Relaxed crystal structures

BaTl2Ga2 (I4/mmm), relaxed in r2SCAN:
{"group": "I4/mmm", "cell": {"a": 4.936, "c": 11.267}, "sites": [["Ba", "2a", 0, 0, 0], ["Tl", "4d", 0, 0.5, 0.25], ["Ga", "4e", 0, 0, 0.3882]]}

RaIn2Ga2 (I4/mmm), relaxed in r2SCAN:
{"group": "I4/mmm", "cell": {"a": 4.859, "c": 11.471}, "sites": [["Ra", "2a", 0, 0, 0], ["In", "4d", 0, 0.5, 0.25], ["Ga", "4e", 0, 0, 0.3861]]}

RaIn2Ga2 (I4/mmm), relaxed in PBEsol:
{"group": "I4/mmm", "cell": {"a": 4.802, "c": 11.36}, "sites": [["Ra", "2a", 0, 0, 0], ["In", "4d", 0, 0.5, 0.25], ["Ga", "4e", 0, 0, 0.3864]]}

BaIn2Ga2 (I4/mmm), relaxed in r2SCAN:
{"group": "I4/mmm", "cell": {"a": 4.86, "c": 11.316}, "sites": [["Ba", "2a", 0, 0, 0], ["Ga", "4d", 0, 0.5, 0.25], ["In", "4e", 0, 0, 0.3728]]}

LaCdInGa2 (I-4m2), relaxed in r2SCAN:
{"group": "I-4m2", "cell": {"a": 4.479, "c": 11.442}, "sites": [["La", "2a", 0, 0, 0], ["Cd", "2c", 0, 0.5, 0.25], ["In", "2d", 0, 0.5, 0.75], ["Ga", "4e", 0, 0, 0.3933]]}

BaTlInGa2 (I-4m2), relaxed in r2SCAN:
{"group": "I-4m2", "cell": {"a": 4.862, "c": 11.307}, "sites": [["Ba", "2a", 0, 0, 0], ["In", "2c", 0, 0.5, 0.25], ["Tl", "2d", 0, 0.5, 0.75], ["Ga", "4e", 0, 0, 0.3879]]}

BaTlInGa2 (I-4m2), relaxed in PBEsol:
{"group": "I-4m2", "cell": {"a": 4.809, "c": 11.17}, "sites": [["Ba", "2a", 0, 0, 0], ["In", "2c", 0, 0.5, 0.25], ["Tl", "2d", 0, 0.5, 0.75], ["Ga", "4e", 0, 0, 0.3878]]}
